Relaxed structures from a DFT study of In on Si's site at the Si core of the basal 30° Shockley partial in SiC (P63mc)

They can include metastable forms and reference structures, such as a clean host or a free molecule. Learned potentials proposed many of the starting structures, and made any amorphous part.

The defect in the dipole's cell (C448InSi447, charge -1), relaxed in r2SCAN:
896
Lattice="19.1785 -20.1684 -0.681 18.2296 20.1684 0.7312 0 0 12.3107" pbc="T T T"
Si 11.868 0.266 0.047
Si 20.814 -2.201 0.134
C 15.393 -0.329 0.088
C 17.285 -17.959 0.19
Si 20.839 -17.333 0.194
C 20.89 -15.443 0.248
C 20.894 -5.356 0.242
Si 19.104 -4.729 0.23
C 19.048 -2.835 0.159
C 24.422 -2.814 0.187
Si 15.49 -2.218 0.194
Si 26.199 -2.15 0.195
C 15.556 -15.435 0.283
Si 19.114 -14.81 0.259
C 19.143 -12.914 0.29
C 24.502 -12.928 0.314
Si 15.583 -12.288 0.324
Si 20.925 -12.291 0.291
C 15.595 -10.4 0.325
C 20.932 -10.399 0.302
Si 17.37 -9.772 0.302
Si 22.713 -9.764 0.323
C 17.363 -7.878 0.285
C 22.705 -7.865 0.317
Si 15.584 -7.258 0.299
Si 20.918 -7.246 0.284
C 15.562 -5.373 0.272
Si 13.781 -4.754 0.312
Si 24.468 -4.703 0.279
C 13.741 -2.861 0.277
Si 10.249 -2.317 0.338
C 13.805 -12.896 0.364
C 10.257 -10.385 0.428
C 26.288 -10.405 0.384
Si 12.036 -9.77 0.376
C 12.033 -7.886 0.356
Si 10.253 -7.282 0.418
Si 26.284 -7.213 0.392
C 10.249 -5.409 0.422
C 26.278 -5.305 0.358
Si 28.07 -9.769 0.451
C 28.066 -7.859 0.477
Si 8.479 -4.783 0.496
Si 29.896 -4.702 0.545
C 8.486 -2.904 0.535
C 31.675 -5.356 0.596
C 29.947 -2.812 0.606
Si 8.667 0.248 0.592
C 3.221 -2.845 0.665
Si 4.998 -2.221 0.65
Si 31.769 -2.21 0.689
C 5.076 -0.327 0.748
C 31.918 -0.34 0.832
Si 3.327 0.312 0.776
Si 35.428 0.318 0.836
Si 30.187 0.321 0.906
C 3.429 2.202 0.873
Si 7.051 2.788 0.938
C 8.848 2.115 0.989
C 30.424 2.144 1.01
Si 33.752 2.841 0.959
C 7.091 4.685 0.996
Si 5.304 5.338 0.964
Si 7.112 7.86 1.04
Si 10.698 5.297 1.122
Si 32.015 5.375 1.067
C 10.69 7.211 1.124
In 28.494 2.998 1.167
C 28.484 5.088 1.162
Si 26.7 5.466 1.241
C 26.679 7.341 1.235
Si 12.472 7.852 1.206
Si 28.487 7.898 1.174
C 12.464 9.752 1.216
Si 24.926 10.403 1.228
C 24.927 12.286 1.224
Si 12.473 12.92 1.248
C 25 2.241 1.317
C 12.496 4.684 1.259
C 23.181 4.751 1.323
Si 16.077 5.349 1.328
Si 21.406 5.37 1.343
C 16.051 7.245 1.284
C 21.382 7.264 1.31
Si 17.828 7.875 1.305
Si 23.154 7.894 1.285
C 17.818 9.764 1.293
C 23.149 9.777 1.266
Si 14.249 10.388 1.262
Si 19.597 10.398 1.293
C 14.254 12.287 1.282
C 19.604 12.291 1.3
Si 17.828 12.913 1.308
Si 23.158 12.909 1.27
C 17.854 14.802 1.339
C 23.174 14.793 1.301
Si 16.082 15.435 1.338
Si 21.41 15.431 1.337
Si 25.074 0.338 1.435
C 14.338 2.19 1.423
C 19.7 2.215 1.429
Si 12.524 2.786 1.354
Si 17.915 2.836 1.428
Si 23.228 2.859 1.372
C 17.863 4.725 1.359
C 16.136 17.329 1.399
Si 17.924 17.962 1.416
C 23.334 -0.304 1.526
Si 19.804 0.319 1.536
C 18.011 19.857 1.494
C 18.055 -0.322 1.576
Si 14.451 0.299 1.601
C 19.939 -17.96 1.72
Si 18.174 -17.33 1.739
C 16.391 -2.845 1.733
C 21.723 -2.827 1.696
Si 18.148 -2.21 1.687
Si 23.496 -2.187 1.69
C 12.662 -0.351 1.695
C 18.22 -15.44 1.792
Si 16.447 -14.807 1.822
Si 21.793 -14.816 1.797
C 21.82 -12.917 1.828
Si 18.252 -12.291 1.834
C 18.261 -10.402 1.84
Si 20.039 -9.769 1.838
C 14.697 -7.875 1.847
C 20.03 -7.873 1.825
Si 18.248 -7.253 1.817
C 18.224 -5.365 1.781
C 23.577 -5.344 1.82
Si 16.441 -4.738 1.793
Si 21.779 -4.721 1.776
C 27.203 -2.731 1.816
Si 12.828 -2.233 1.808
C 16.473 -12.912 1.853
Si 12.93 -12.26 1.918
Si 23.606 -12.294 1.85
C 12.934 -10.383 1.906
C 23.61 -10.398 1.869
Si 14.705 -9.766 1.866
Si 25.393 -9.761 1.914
C 25.387 -7.852 1.92
Si 12.914 -7.264 1.883
Si 23.596 -7.235 1.861
C 12.894 -5.376 1.868
Si 11.113 -4.756 1.944
Si 27.189 -4.657 1.904
Si 9.364 -9.77 1.975
C 9.361 -7.892 1.962
Si 7.588 -7.274 2.023
Si 28.965 -7.226 2.034
C 7.597 -5.397 2.046
C 11.066 -2.829 1.951
C 28.975 -5.324 2.052
Si 5.838 -4.749 2.105
Si 7.665 -2.258 2.117
Si 29.052 -2.158 2.142
Si 32.583 -4.729 2.162
C 5.876 -2.855 2.163
C 32.639 -2.839 2.233
Si 2.349 -2.209 2.216
C 7.827 -0.366 2.195
Si 34.435 -2.205 2.267
C 2.424 -0.314 2.293
Si 0.671 0.318 2.316
Si 6.027 0.287 2.277
C 29.272 -0.295 2.444
C 34.535 -0.312 2.366
Si 32.775 0.326 2.398
Si 27.607 0.527 2.366
C 6.128 2.175 2.444
Si 4.346 2.82 2.429
C 32.891 2.217 2.513
C 4.396 4.713 2.487
Si 9.781 2.727 2.619
Si 31.131 2.843 2.558
C 9.791 4.646 2.625
C 31.126 4.749 2.61
Si 8.001 5.309 2.559
C 8.008 7.221 2.584
Si 29.374 5.464 2.7
C 29.391 7.34 2.728
Si 9.792 7.849 2.653
C 9.787 9.753 2.679
Si 11.569 10.391 2.746
C 25.827 4.788 2.799
Si 13.395 5.329 2.8
Si 24.058 5.393 2.847
C 13.374 7.23 2.76
C 24.038 7.283 2.824
Si 15.154 7.865 2.811
Si 20.494 7.883 2.846
Si 25.81 7.919 2.781
C 15.144 9.757 2.807
C 20.485 9.77 2.83
C 25.811 9.792 2.765
Si 16.926 10.393 2.829
Si 22.263 10.402 2.81
C 11.569 12.297 2.772
C 16.933 12.289 2.842
C 22.267 12.291 2.812
Si 15.154 12.912 2.831
Si 20.496 12.914 2.839
C 11.606 2.136 2.896
C 22.35 2.227 2.932
C 27.512 2.256 2.907
Si 25.827 2.899 2.858
C 15.189 4.713 2.868
C 20.524 4.735 2.894
Si 18.745 5.359 2.89
C 18.719 7.254 2.851
C 15.181 14.802 2.862
C 20.517 14.801 2.87
Si 18.75 15.435 2.888
C 18.797 17.328 2.945
C 26.025 -0.287 2.993
Si 22.443 0.332 3.047
C 17.034 2.206 2.976
Si 15.238 2.824 2.95
Si 20.575 2.845 2.953
C 15.402 -0.334 3.132
C 20.694 -0.314 3.094
Si 17.148 0.31 3.089
C 19.046 -2.835 3.241
Si 20.811 -2.201 3.215
C 17.29 -17.958 3.275
Si 20.841 -17.334 3.271
C 20.891 -15.443 3.326
Si 19.115 -14.81 3.336
C 15.563 -5.374 3.347
C 20.893 -5.356 3.322
Si 19.103 -4.729 3.309
C 13.742 -2.865 3.333
C 24.435 -2.804 3.263
Si 15.491 -2.222 3.259
Si 26.222 -2.133 3.279
Si 11.791 0.255 3.296
C 15.56 -15.433 3.363
C 13.812 -12.901 3.442
C 19.143 -12.914 3.368
C 24.5 -12.924 3.391
Si 15.587 -12.289 3.401
Si 20.926 -12.291 3.368
C 15.595 -10.402 3.399
C 20.932 -10.4 3.38
Si 17.37 -9.772 3.379
Si 22.713 -9.765 3.402
C 12.033 -7.887 3.434
C 17.363 -7.879 3.361
C 22.704 -7.866 3.396
Si 15.583 -7.259 3.376
Si 20.917 -7.246 3.363
C 26.28 -5.304 3.435
Si 13.783 -4.757 3.385
Si 24.473 -4.698 3.356
C 10.253 -10.374 3.511
C 26.288 -10.405 3.462
Si 12.036 -9.769 3.452
Si 28.07 -9.769 3.528
Si 10.252 -7.284 3.486
Si 26.284 -7.213 3.469
C 10.248 -5.412 3.493
C 28.066 -7.859 3.554
Si 8.476 -4.789 3.585
Si 29.892 -4.7 3.626
C 8.474 -2.915 3.646
Si 10.229 -2.315 3.598
C 31.671 -5.355 3.676
C 3.221 -2.844 3.737
C 29.935 -2.806 3.693
Si 5 -2.221 3.719
Si 31.748 -2.187 3.772
C 5.085 -0.326 3.792
Si 3.332 0.312 3.834
Si 8.594 0.263 3.841
C 31.862 -0.294 3.927
Si 35.43 0.321 3.916
C 3.433 2.202 3.948
Si 30.097 0.357 3.995
Si 7.037 2.803 4.023
Si 33.761 2.844 4.044
Si 5.301 5.343 4.042
C 8.813 2.139 4.085
C 30.211 2.241 4.104
C 7.083 4.695 4.075
Si 32.019 5.372 4.14
Si 7.111 7.86 4.118
C 10.218 -0.505 4.16
C 28.487 4.803 4.243
Si 10.7 5.297 4.197
C 10.69 7.211 4.2
Si 28.464 2.913 4.266
C 12.502 4.688 4.33
Si 26.714 5.414 4.316
C 26.71 7.302 4.308
Si 12.473 7.852 4.283
Si 28.489 7.923 4.258
C 12.464 9.752 4.294
C 23.148 9.778 4.345
Si 14.248 10.389 4.339
Si 24.925 10.406 4.308
C 24.927 12.288 4.302
Si 12.471 12.921 4.326
Si 23.158 12.91 4.346
C 24.958 2.256 4.416
Si 12.537 2.796 4.426
C 17.861 4.724 4.437
C 23.175 4.753 4.402
Si 16.075 5.348 4.406
Si 21.403 5.372 4.421
C 16.05 7.244 4.362
C 21.38 7.265 4.388
Si 17.827 7.875 4.382
Si 23.152 7.896 4.363
C 17.817 9.764 4.37
Si 19.597 10.398 4.37
C 14.253 12.288 4.36
C 19.603 12.291 4.378
Si 17.828 12.914 4.386
C 17.854 14.803 4.417
C 23.174 14.794 4.374
Si 16.082 15.436 4.417
Si 21.41 15.432 4.412
Si 25.103 0.363 4.498
C 14.355 2.191 4.495
C 19.697 2.214 4.507
Si 17.912 2.834 4.506
Si 23.206 2.862 4.459
C 16.137 17.33 4.478
Si 17.925 17.963 4.495
C 23.352 -0.296 4.59
Si 19.794 0.319 4.615
C 18.011 19.857 4.575
C 18.037 -0.321 4.656
Si 14.536 0.298 4.663
C 19.944 -17.96 4.799
Si 18.178 -17.33 4.818
C 16.38 -2.842 4.812
C 21.727 -2.824 4.772
Si 18.141 -2.209 4.766
Si 23.5 -2.178 4.762
C 12.846 -0.366 4.751
C 18.221 -15.439 4.871
Si 16.448 -14.805 4.901
Si 21.791 -14.811 4.875
C 16.474 -12.91 4.933
C 21.819 -12.914 4.906
Si 18.253 -12.29 4.912
Si 23.606 -12.294 4.929
C 18.261 -10.401 4.917
C 23.61 -10.398 4.947
Si 14.707 -9.776 4.944
Si 20.038 -9.769 4.916
C 14.706 -7.891 4.924
C 20.029 -7.873 4.903
Si 18.246 -7.253 4.895
Si 23.597 -7.233 4.938
C 12.928 -5.416 4.945
C 18.221 -5.364 4.859
C 23.579 -5.34 4.896
Si 16.435 -4.737 4.872
Si 21.781 -4.718 4.853
C 27.193 -2.736 4.898
Si 12.873 -2.26 4.882
Si 12.925 -12.274 4.99
C 12.929 -10.393 4.983
Si 25.394 -9.76 4.991
C 9.363 -7.884 5.042
C 25.387 -7.85 4.998
Si 12.93 -7.284 4.961
Si 11.154 -4.835 5.018
Si 27.186 -4.658 4.983
C 11.167 -3.006 5.021
Si 9.364 -9.764 5.056
Si 7.587 -7.274 5.103
Si 28.964 -7.225 5.112
C 7.589 -5.401 5.126
C 28.972 -5.324 5.13
Si 5.828 -4.755 5.184
Si 32.582 -4.723 5.236
C 5.844 -2.868 5.243
Si 7.602 -2.25 5.199
Si 29.02 -2.144 5.221
C 32.638 -2.829 5.302
Si 2.356 -2.209 5.293
Si 34.434 -2.201 5.342
C 7.616 -0.357 5.295
C 2.443 -0.314 5.37
C 34.531 -0.307 5.438
Si 0.68 0.317 5.393
Si 5.93 0.304 5.368
C 29.16 -0.26 5.513
Si 32.774 0.333 5.466
C 6.104 2.189 5.525
Si 4.337 2.832 5.509
C 32.857 2.222 5.572
Si 31.099 2.864 5.633
C 4.391 4.721 5.565
Si 8.003 5.31 5.636
Si 9.8 2.74 5.687
C 9.797 4.653 5.702
C 31.13 4.755 5.689
C 8.008 7.221 5.662
Si 9.793 7.849 5.73
C 27.589 2.381 5.817
Si 29.37 5.423 5.76
C 13.373 7.228 5.839
C 29.379 7.303 5.78
C 9.787 9.753 5.757
C 25.814 9.783 5.838
Si 11.569 10.392 5.823
C 10.244 -0.514 5.9
Si 25.831 2.925 5.907
C 15.187 4.713 5.948
C 25.82 4.799 5.879
Si 13.392 5.326 5.88
Si 24.051 5.398 5.924
C 18.719 7.255 5.928
C 24.04 7.285 5.899
Si 15.153 7.865 5.889
Si 20.493 7.884 5.925
Si 25.819 7.905 5.854
C 15.143 9.757 5.884
C 20.485 9.771 5.908
Si 16.925 10.393 5.907
Si 22.262 10.402 5.888
C 11.569 12.297 5.85
C 16.931 12.289 5.92
C 22.268 12.293 5.889
Si 15.152 12.914 5.908
Si 20.496 12.915 5.917
C 15.179 14.805 5.939
C 20.519 14.802 5.948
C 25.943 -0.284 6.048
C 11.637 2.155 5.956
C 22.34 2.228 6.015
Si 15.233 2.823 6.031
Si 20.568 2.846 6.034
C 20.523 4.735 5.972
Si 18.744 5.36 5.968
Si 18.751 15.436 5.965
C 18.801 17.33 6.023
Si 22.451 0.333 6.116
Si 27.587 0.558 6.145
C 17.029 2.206 6.057
C 15.392 -0.33 6.243
C 20.7 -0.314 6.168
Si 11.868 0.266 6.202
Si 17.142 0.311 6.187
C 17.277 -17.957 6.345
Si 20.842 -17.332 6.35
C 19.048 -2.835 6.316
C 24.428 -2.802 6.342
Si 15.49 -2.218 6.35
Si 20.814 -2.2 6.29
C 15.556 -15.433 6.439
C 20.891 -15.442 6.404
Si 19.116 -14.808 6.414
C 19.144 -12.913 6.445
Si 20.926 -12.29 6.446
C 17.362 -7.879 6.44
Si 20.918 -7.245 6.44
C 15.561 -5.374 6.428
C 20.894 -5.355 6.399
Si 19.104 -4.729 6.386
Si 24.471 -4.696 6.434
C 13.741 -2.861 6.432
Si 26.206 -2.134 6.352
C 13.808 -12.901 6.519
C 24.502 -12.927 6.469
Si 15.585 -12.288 6.48
C 15.593 -10.402 6.48
C 20.933 -10.399 6.458
C 26.288 -10.405 6.54
Si 12.036 -9.773 6.531
Si 17.369 -9.772 6.457
Si 22.714 -9.764 6.479
C 12.032 -7.889 6.512
C 22.705 -7.863 6.474
Si 15.582 -7.26 6.454
Si 26.284 -7.212 6.548
C 26.279 -5.302 6.515
Si 13.781 -4.754 6.468
Si 10.25 -2.317 6.493
C 10.256 -10.386 6.583
Si 28.07 -9.768 6.606
C 28.066 -7.858 6.632
Si 10.252 -7.282 6.573
C 10.25 -5.409 6.577
Si 8.479 -4.782 6.651
Si 29.893 -4.697 6.698
C 8.486 -2.904 6.691
Si 8.668 0.248 6.747
C 31.672 -5.352 6.751
C 3.221 -2.845 6.821
C 29.939 -2.801 6.758
Si 4.999 -2.221 6.806
Si 31.753 -2.189 6.844
C 5.076 -0.327 6.903
Si 3.328 0.312 6.932
C 31.882 -0.296 6.989
Si 35.423 0.322 6.991
C 3.432 2.203 7.028
Si 30.141 0.349 7.063
C 8.849 2.115 7.145
Si 7.052 2.788 7.093
Si 33.743 2.845 7.114
Si 5.304 5.338 7.119
C 30.208 2.247 7.177
C 7.091 4.685 7.151
Si 32.017 5.374 7.224
Si 7.112 7.86 7.196
Si 28.482 2.981 7.302
C 28.495 4.837 7.32
Si 10.698 5.297 7.278
C 10.69 7.211 7.279
Si 28.489 7.905 7.329
C 12.496 4.684 7.414
Si 26.711 5.419 7.398
C 16.05 7.246 7.439
C 26.708 7.3 7.388
Si 12.472 7.853 7.361
Si 23.154 7.895 7.44
C 12.464 9.752 7.371
C 17.817 9.765 7.448
C 23.148 9.777 7.422
Si 14.248 10.389 7.417
Si 19.596 10.398 7.448
Si 24.926 10.4 7.384
C 14.253 12.289 7.437
C 24.927 12.283 7.379
Si 12.471 12.923 7.403
Si 23.158 12.909 7.425
C 24.986 2.253 7.475
Si 12.523 2.786 7.51
Si 23.214 2.862 7.53
C 17.861 4.726 7.514
C 23.178 4.753 7.479
Si 16.075 5.349 7.483
Si 21.402 5.371 7.499
C 21.382 7.265 7.465
Si 17.827 7.876 7.46
C 19.603 12.292 7.455
Si 17.827 12.914 7.463
C 17.853 14.804 7.494
C 23.174 14.793 7.456
Si 16.081 15.438 7.493
Si 21.41 15.431 7.492
Si 25.071 0.354 7.595
C 14.338 2.19 7.578
C 19.692 2.215 7.584
Si 17.911 2.837 7.583
C 16.134 17.333 7.554
Si 17.923 17.964 7.571
C 18.007 19.859 7.649
C 18.053 -0.323 7.731
C 23.337 -0.298 7.684
Si 19.801 0.32 7.691
Si 18.147 -2.21 7.842
Si 23.499 -2.181 7.846
C 12.661 -0.35 7.85
Si 14.451 0.299 7.756
C 19.94 -17.959 7.872
Si 18.176 -17.329 7.89
C 18.22 -15.439 7.947
C 18.224 -5.365 7.936
Si 16.44 -4.739 7.948
Si 21.781 -4.718 7.932
C 16.391 -2.846 7.888
C 21.726 -2.824 7.852
Si 16.448 -14.805 7.978
Si 21.794 -14.815 7.952
C 16.475 -12.911 8.008
C 21.821 -12.916 7.983
Si 18.253 -12.29 7.989
Si 23.607 -12.294 8.006
C 18.261 -10.401 7.995
C 23.61 -10.398 8.024
Si 14.702 -9.771 8.022
Si 20.039 -9.768 7.993
C 14.695 -7.879 8.002
C 20.03 -7.873 7.98
Si 12.913 -7.264 8.038
Si 18.247 -7.253 7.972
Si 23.597 -7.231 8.017
C 12.894 -5.377 8.023
C 23.58 -5.336 7.976
C 27.205 -2.722 7.973
Si 12.828 -2.233 7.963
Si 12.925 -12.275 8.069
C 12.928 -10.394 8.062
Si 9.362 -9.768 8.129
Si 25.393 -9.76 8.069
C 9.36 -7.892 8.116
C 25.387 -7.85 8.075
Si 11.114 -4.756 8.1
Si 27.19 -4.653 8.06
C 11.066 -2.829 8.107
Si 7.588 -7.273 8.177
Si 28.965 -7.223 8.189
C 7.597 -5.397 8.2
C 28.975 -5.32 8.206
Si 5.838 -4.749 8.261
Si 32.581 -4.722 8.314
C 5.876 -2.855 8.319
Si 7.665 -2.258 8.273
Si 29.052 -2.156 8.3
C 32.634 -2.827 8.381
Si 2.349 -2.209 8.37
Si 34.432 -2.201 8.42
C 7.828 -0.366 8.35
C 2.424 -0.314 8.447
Si 6.027 0.287 8.432
C 34.526 -0.307 8.518
Si 0.671 0.319 8.469
Si 27.636 0.555 8.502
C 29.277 -0.292 8.611
Si 32.764 0.33 8.556
C 6.128 2.175 8.6
C 32.854 2.22 8.647
Si 4.347 2.82 8.585
C 4.397 4.713 8.642
Si 31.096 2.86 8.721
Si 8.001 5.309 8.714
C 8.008 7.221 8.74
C 27.62 2.376 8.83
Si 9.781 2.727 8.775
C 9.791 4.646 8.781
C 31.129 4.752 8.769
Si 9.792 7.849 8.808
C 9.787 9.754 8.835
Si 29.369 5.419 8.855
C 13.374 7.23 8.916
C 29.378 7.301 8.858
Si 25.819 7.903 8.935
C 25.814 9.781 8.914
Si 11.569 10.392 8.901
C 11.569 12.298 8.927
Si 25.848 2.914 8.982
C 15.189 4.713 9.023
C 20.521 4.736 9.049
C 25.826 4.792 8.956
Si 13.394 5.329 8.955
Si 18.743 5.361 9.046
Si 24.054 5.395 9.002
C 18.718 7.255 9.005
C 24.042 7.283 8.977
Si 15.154 7.865 8.966
Si 20.492 7.884 9.001
C 15.143 9.758 8.962
C 20.484 9.771 8.985
Si 16.925 10.393 8.984
Si 22.261 10.402 8.965
C 16.932 12.29 8.998
C 22.267 12.291 8.966
Si 15.152 12.915 8.986
Si 20.495 12.914 8.994
C 15.178 14.806 9.017
C 20.517 14.801 9.025
Si 18.749 15.435 9.042
C 26.052 -0.245 9.147
C 11.606 2.136 9.052
C 17.032 2.206 9.132
C 22.334 2.228 9.081
Si 15.237 2.824 9.106
Si 20.565 2.847 9.106
C 18.797 17.329 9.099
C 20.692 -0.313 9.249
Si 17.147 0.31 9.245
Si 22.44 0.335 9.203
C 15.401 -0.334 9.287
C 17.289 -17.958 9.416
Si 20.84 -17.334 9.425
C 19.046 -2.835 9.395
C 24.446 -2.789 9.419
Si 15.49 -2.222 9.414
Si 20.812 -2.2 9.37
Si 26.237 -2.114 9.439
C 15.559 -15.434 9.515
C 20.891 -15.443 9.481
Si 19.115 -14.81 9.491
C 19.143 -12.914 9.523
C 24.5 -12.924 9.547
Si 20.926 -12.291 9.524
C 20.933 -10.399 9.535
Si 17.369 -9.772 9.534
C 17.362 -7.879 9.516
Si 15.583 -7.259 9.531
Si 20.917 -7.245 9.517
C 15.563 -5.374 9.502
C 20.894 -5.355 9.477
Si 13.783 -4.757 9.54
Si 19.103 -4.729 9.464
Si 24.478 -4.69 9.512
C 13.741 -2.865 9.489
Si 11.791 0.255 9.451
C 13.812 -12.901 9.595
Si 15.587 -12.288 9.555
C 15.594 -10.401 9.555
C 26.288 -10.405 9.617
Si 12.037 -9.769 9.607
Si 22.713 -9.765 9.556
C 12.033 -7.887 9.588
C 22.704 -7.865 9.55
Si 10.252 -7.284 9.641
Si 26.284 -7.212 9.624
C 10.248 -5.412 9.647
C 26.281 -5.303 9.59
C 10.254 -10.375 9.657
Si 28.071 -9.768 9.683
C 28.066 -7.858 9.709
Si 8.476 -4.789 9.74
C 31.673 -5.355 9.828
Si 29.893 -4.7 9.781
C 8.474 -2.915 9.802
C 29.938 -2.807 9.848
Si 10.229 -2.315 9.753
C 3.221 -2.844 9.892
Si 5 -2.221 9.875
Si 31.751 -2.189 9.93
C 5.085 -0.326 9.947
Si 3.332 0.312 9.989
Si 8.594 0.263 9.996
C 31.867 -0.297 10.087
Si 35.431 0.32 10.067
C 3.432 2.202 10.103
Si 30.103 0.351 10.166
C 8.813 2.139 10.241
Si 7.037 2.803 10.178
Si 33.76 2.843 10.184
C 7.083 4.695 10.23
Si 5.301 5.343 10.198
C 10.218 -0.505 10.315
C 30.213 2.237 10.261
Si 32.019 5.372 10.305
Si 7.111 7.86 10.273
Si 28.465 2.909 10.361
C 28.488 4.801 10.405
Si 10.7 5.297 10.352
C 10.69 7.211 10.355
Si 12.473 7.852 10.439
Si 28.489 7.922 10.401
C 12.464 9.752 10.449
C 24.952 2.26 10.529
C 12.502 4.688 10.485
Si 26.716 5.413 10.479
C 16.05 7.244 10.517
C 21.38 7.266 10.542
C 26.711 7.301 10.468
Si 17.827 7.875 10.538
Si 23.153 7.895 10.517
C 17.817 9.764 10.525
C 23.148 9.778 10.498
Si 14.249 10.389 10.495
Si 19.597 10.398 10.526
Si 24.925 10.405 10.458
C 14.253 12.288 10.515
C 19.603 12.291 10.533
C 24.927 12.288 10.454
Si 12.472 12.921 10.48
Si 17.828 12.914 10.541
Si 23.158 12.91 10.5
C 23.174 14.794 10.529
Si 12.536 2.796 10.581
Si 23.203 2.864 10.595
C 17.861 4.725 10.593
C 23.174 4.754 10.554
Si 16.075 5.348 10.562
Si 21.402 5.373 10.575
C 17.854 14.803 10.572
Si 16.082 15.436 10.571
Si 21.41 15.431 10.567
C 16.137 17.33 10.63
Si 17.925 17.963 10.649
C 23.354 -0.293 10.742
Si 25.107 0.37 10.654
C 14.355 2.191 10.651
C 19.696 2.215 10.664
Si 17.912 2.835 10.662
C 18.011 19.857 10.727
C 18.037 -0.321 10.811
Si 14.536 0.298 10.819
Si 19.793 0.319 10.771
C 21.729 -2.823 10.926
Si 18.141 -2.209 10.92
Si 23.503 -2.175 10.919
C 12.846 -0.366 10.907
C 19.942 -17.961 10.951
Si 18.175 -17.332 10.969
C 18.22 -15.44 11.025
Si 21.79 -14.812 11.03
Si 18.246 -7.253 11.05
C 18.221 -5.364 11.014
C 23.58 -5.34 11.048
Si 16.435 -4.737 11.027
Si 21.782 -4.718 11.008
C 16.38 -2.842 10.967
Si 12.873 -2.26 11.037
Si 16.447 -14.807 11.056
C 16.473 -12.911 11.087
C 21.819 -12.914 11.061
Si 12.93 -12.259 11.141
Si 18.251 -12.291 11.067
Si 23.606 -12.295 11.084
C 12.935 -10.382 11.139
C 18.26 -10.401 11.072
C 23.61 -10.398 11.102
Si 14.71 -9.771 11.1
Si 20.038 -9.769 11.071
Si 25.394 -9.761 11.146
C 14.708 -7.888 11.08
C 20.029 -7.873 11.058
Si 12.931 -7.284 11.116
Si 23.597 -7.233 11.092
C 12.928 -5.415 11.1
Si 27.188 -4.66 11.137
C 27.199 -2.739 11.053
Si 9.365 -9.766 11.209
C 9.364 -7.884 11.196
C 25.387 -7.85 11.152
Si 11.154 -4.836 11.174
C 11.167 -3.006 11.176
Si 7.587 -7.276 11.256
Si 28.965 -7.227 11.267
C 7.589 -5.402 11.281
C 28.974 -5.327 11.285
Si 5.828 -4.755 11.339
Si 32.585 -4.73 11.389
C 5.844 -2.868 11.398
Si 7.602 -2.25 11.354
Si 2.356 -2.209 11.448
Si 29.028 -2.15 11.382
C 32.645 -2.841 11.453
Si 34.438 -2.205 11.496
C 7.616 -0.357 11.451
C 2.443 -0.314 11.524
Si 0.679 0.316 11.547
Si 5.93 0.303 11.523
C 34.543 -0.313 11.591
Si 32.788 0.324 11.624
C 29.173 -0.276 11.679
C 6.103 2.189 11.68
C 32.892 2.216 11.707
C 27.49 2.261 11.747
Si 4.336 2.832 11.665
C 4.39 4.72 11.72
Si 9.8 2.74 11.842
Si 31.138 2.846 11.788
C 31.127 4.751 11.847
Si 8.003 5.31 11.791
C 8.008 7.221 11.818
C 9.797 4.653 11.858
Si 29.374 5.463 11.914
C 29.392 7.339 11.911
Si 9.793 7.848 11.886
C 9.787 9.753 11.912
Si 25.827 2.911 12.03
C 25.824 4.795 12.035
Si 13.393 5.325 12.036
C 13.373 7.228 11.994
Si 15.153 7.864 12.044
Si 25.811 7.918 12.008
C 15.143 9.757 12.04
C 25.812 9.793 11.987
Si 11.569 10.391 11.978
Si 22.263 10.402 12.043
C 11.57 12.297 12.005
C 22.268 12.293 12.044
C 10.244 -0.514 12.055
C 11.637 2.155 12.111
C 15.187 4.712 12.104
C 20.525 4.735 12.127
Si 18.745 5.36 12.123
Si 24.055 5.395 12.077
C 18.72 7.255 12.083
C 24.038 7.284 12.052
Si 20.494 7.883 12.08
C 20.485 9.77 12.063
Si 16.926 10.392 12.062
C 16.933 12.288 12.075
Si 15.154 12.912 12.063
Si 20.496 12.914 12.072
C 15.182 14.801 12.094
C 20.519 14.802 12.103
Si 18.751 15.435 12.12
C 25.929 -0.319 12.196
C 17.031 2.206 12.214
C 22.351 2.228 12.165
Si 15.234 2.823 12.187
Si 20.575 2.845 12.187
C 18.801 17.329 12.178
C 20.701 -0.313 12.321
Si 17.143 0.311 12.343
Si 22.454 0.333 12.27
Si 27.57 0.53 12.283
